Relaxed structures from a DFT study of these cases:
- bis(ethylcyclopentadienyl)ruthenium adsorbed on a full inhibitor layer of hexafluoroacetylacetone (enol) (bound by Hhfac → C5HO2F6* + ½ H2; 2.8 per nm²) on bare TiN(100)
- the reaction Ru(EtCp)2 → C14H17Ru* + H* (by C-H scission, on the surface's metal atoms; Ru(EtCp)2 = bis(ethylcyclopentadienyl)ruthenium) at a full inhibitor layer of hexafluoroacetylacetone (enol) (bound by Hhfac → C5HO2F6* + ½ H2; 2.8 per nm²) on bare TiN(100)
- the reaction [C5HF6O2]* + Ru(EtCp)2 → EtCp* + [C5HF6O2]Ru(EtCp)* (Ru(EtCp)2 = bis(ethylcyclopentadienyl)ruthenium) at a full inhibitor layer of hexafluoroacetylacetone (enol) (bound by Hhfac → C5HO2F6* + ½ H2; 2.8 per nm²) on bare TiN(100)
- bis(ethylcyclopentadienyl)ruthenium adsorbed on a full inhibitor layer of hexafluoroacetylacetone (enol) (bound by Hhfac → C5HO2F6* + ½ H2; 2.8 per nm²), less one molecule per cell, on bare TiN(100)

They can include metastable forms and reference structures, such as a clean host or a free molecule. Learned potentials proposed many of the starting structures, and made any amorphous part.

A slab (C34F24H22N80O8RuTi80, net moment 1.2 μB), relaxed in r2SCAN+rVV10 with the first 80 atoms held:
249
Lattice="13.3585 0 0 0 13.3585 0 0 0 30" pbc="T T F"
N 0 0 6
N 6.679 0 6
Ti 4.676 0.668 6
Ti 11.355 0.668 6
N 2.672 1.336 6
N 9.351 1.336 6
Ti 0.668 2.004 6
Ti 7.347 2.004 6
N 5.343 2.672 6
N 12.023 2.672 6
Ti 3.34 3.34 6
Ti 10.019 3.34 6
N 1.336 4.008 6
N 8.015 4.008 6
Ti 6.011 4.676 6
Ti 12.691 4.676 6
N 4.008 5.343 6
N 10.687 5.343 6
Ti 2.004 6.011 6
Ti 8.683 6.011 6
N 0 6.679 6
N 6.679 6.679 6
Ti 4.676 7.347 6
Ti 11.355 7.347 6
N 2.672 8.015 6
N 9.351 8.015 6
Ti 0.668 8.683 6
Ti 7.347 8.683 6
N 5.343 9.351 6
N 12.023 9.351 6
Ti 3.34 10.019 6
Ti 10.019 10.019 6
N 1.336 10.687 6
N 8.015 10.687 6
Ti 6.011 11.355 6
Ti 12.691 11.355 6
N 4.008 12.023 6
N 10.687 12.023 6
Ti 2.004 12.691 6
Ti 8.683 12.691 6
Ti 0 0 8.112
Ti 6.679 0 8.112
N 4.676 0.668 8.112
N 11.355 0.668 8.112
Ti 2.672 1.336 8.112
Ti 9.351 1.336 8.112
N 0.668 2.004 8.112
N 7.347 2.004 8.112
Ti 5.343 2.672 8.112
Ti 12.023 2.672 8.112
N 3.34 3.34 8.112
N 10.019 3.34 8.112
Ti 1.336 4.008 8.112
Ti 8.015 4.008 8.112
N 6.011 4.676 8.112
N 12.691 4.676 8.112
Ti 4.008 5.343 8.112
Ti 10.687 5.343 8.112
N 2.004 6.011 8.112
N 8.683 6.011 8.112
Ti 0 6.679 8.112
Ti 6.679 6.679 8.112
N 4.676 7.347 8.112
N 11.355 7.347 8.112
Ti 2.672 8.015 8.112
Ti 9.351 8.015 8.112
N 0.668 8.683 8.112
N 7.347 8.683 8.112
Ti 5.343 9.351 8.112
Ti 12.023 9.351 8.112
N 3.34 10.019 8.112
N 10.019 10.019 8.112
Ti 1.336 10.687 8.112
Ti 8.015 10.687 8.112
N 6.011 11.355 8.112
N 12.691 11.355 8.112
Ti 4.008 12.023 8.112
Ti 10.687 12.023 8.112
N 2.004 12.691 8.112
N 8.683 12.691 8.112
N 0 -0.001 10.238
N 6.677 0 10.25
Ti 4.68 0.662 10.231
Ti 11.333 0.693 10.208
N 2.675 1.327 10.235
Ti 0.672 2.006 10.226
Ti 7.374 2.025 10.227
N 12.021 2.675 10.244
Ti 3.347 3.338 10.217
Ti 10 3.338 10.226
N 1.339 4.012 10.229
Ti 6.034 4.661 10.222
Ti 12.685 4.671 10.208
N 4.018 5.349 10.242
Ti 2.008 6.023 10.225
N 13.353 6.686 10.249
Ti 4.66 7.383 10.234
Ti 11.331 7.366 10.243
Ti 0.699 8.689 10.229
Ti 7.366 8.688 10.229
Ti 3.336 10.012 10.239
Ti 9.993 9.996 10.218
N 8.006 10.693 10.24
Ti 5.985 11.322 10.223
Ti 12.702 11.344 10.21
N 10.686 12.021 10.237
Ti 2.027 12.66 10.212
Ti 8.676 12.697 10.22
N 9.35 1.337 10.261
N 5.352 2.667 10.251
N 8.02 4.017 10.272
N 10.689 5.347 10.253
Ti 8.699 6.021 10.251
N 6.679 6.681 10.254
N 2.671 8.013 10.277
N 9.348 8.012 10.284
N 5.343 9.346 10.269
N 12.024 9.35 10.252
N 1.338 10.682 10.258
N 4.011 12.018 10.267
Ti 6.683 0.007 12.242
Ti 13.357 0 12.219
Ti 2.676 1.324 12.224
Ti 1.349 3.991 12.237
Ti 4.002 5.349 12.227
Ti 0.003 6.658 12.244
Ti 6.693 6.67 12.243
Ti 10.676 12.04 12.214
N 11.381 0.661 12.327
N 7.341 1.983 12.313
Ti 5.337 2.684 12.281
Ti 12.046 2.685 12.267
N 3.35 3.338 12.341
N 10.033 3.356 12.284
N 6.006 4.684 12.334
N 12.704 4.675 12.275
Ti 10.699 5.36 12.281
N 1.999 5.984 12.341
N 4.681 7.314 12.343
N 0.648 8.664 12.315
N 7.344 8.67 12.302
Ti 12.014 9.361 12.259
N 3.334 10.003 12.289
N 10.024 10.042 12.3
N 5.991 11.374 12.278
N 12.676 11.373 12.295
N 1.989 12.71 12.315
N 8.69 12.705 12.29
N 4.676 0.677 12.36
N 0.677 1.994 12.362
N 8.691 6.024 12.378
N 11.366 7.353 12.374
Ti 5.332 9.343 12.443
Ti 1.348 10.697 12.404
Ti 7.996 10.687 12.36
Ti 4.021 12.027 12.445
Ti 9.368 1.338 12.461
Ti 8.03 3.999 12.456
Ti 2.66 8.002 12.506
Ti 9.346 8.051 12.54
O 7.892 10.803 14.231
H 1.789 3.257 14.287
O 1.236 10.524 14.298
O 9.484 1.336 14.351
O 7.995 3.748 14.352
O 2.583 7.897 14.435
O 5.316 9.327 14.397
O 3.932 11.853 14.37
O 9.315 8.312 14.496
F 5.309 2.794 14.675
F 11.681 10.086 14.688
H 10.261 3.328 14.86
H 12.718 2.131 15.05
C 12.505 3.189 15.036
C 11.213 3.806 14.964
H 2.182 4.828 14.989
C 11.404 5.218 15.014
H 10.612 5.95 14.999
C 1.602 3.921 15.15
C 0.134 4.217 15.185
C 12.805 5.474 15.163
F 7.21 13.055 15.207
H 13.25 6.455 15.257
C 0.596 9.976 15.277
F 12.636 11.93 15.35
C 7.536 3.154 15.409
C 8.054 10.881 15.48
C 3.556 11.411 15.505
F 1.927 13.141 15.489
C 9.246 1.433 15.618
F 5.768 4.739 15.55
C 2.001 7.976 15.584
C 4.949 9.391 15.608
C 12.638 10.615 15.575
C 6.104 3.455 15.677
C 9.316 8.791 15.691
F 6.638 7.76 15.923
C 0.98 8.844 15.962
F 10.088 12.622 16.009
H 3.154 2.776 16.141
C 3.981 10.252 16.139
C 7.311 12.05 16.116
C 8.221 2.195 16.16
C 8.799 9.971 16.206
F 11.458 0.88 16.251
C 2.147 3.14 16.344
F 3.455 6.238 16.278
C 2.732 12.42 16.295
C 10.159 0.551 16.426
F 11.258 7.665 16.394
F 6.054 11.763 16.461
H 1.511 2.28 16.562
C 5.774 8.537 16.59
F 9.342 6.665 16.692
C 2.408 6.981 16.651
C 9.955 7.864 16.7
F 5.64 2.997 16.831
F 12.159 10.387 16.794
Ru 12.1 4.277 16.888
F 1.41 6.114 16.947
H 0.468 8.629 16.891
F 3.54 13.307 16.915
H 7.885 1.975 17.165
H 2.176 3.778 17.226
H 3.699 10.112 17.174
F 1.964 11.856 17.241
F 7.886 12.519 17.227
H 8.915 10.14 17.264
F 5.057 7.748 17.39
F 6.477 9.323 17.438
F 9.918 0.588 17.741
F 2.673 7.587 17.827
F 9.918 8.313 17.964
H 9.727 3.343 18.236
H 12.688 7.696 18.236
H 11.941 1.786 18.354
C 11.898 2.85 18.508
C 10.732 3.672 18.451
C 11.138 5.015 18.721
C 13.007 3.689 18.805
H 10.484 5.871 18.763
H 0.67 3.364 18.934
C 12.543 5.027 18.976
H 1.031 6.041 19.234
C 12.832 7.536 19.303
C 13.356 6.134 19.566
H 0.168 8.287 19.68
H 11.867 7.7 19.786
H 0.018 5.957 20.649
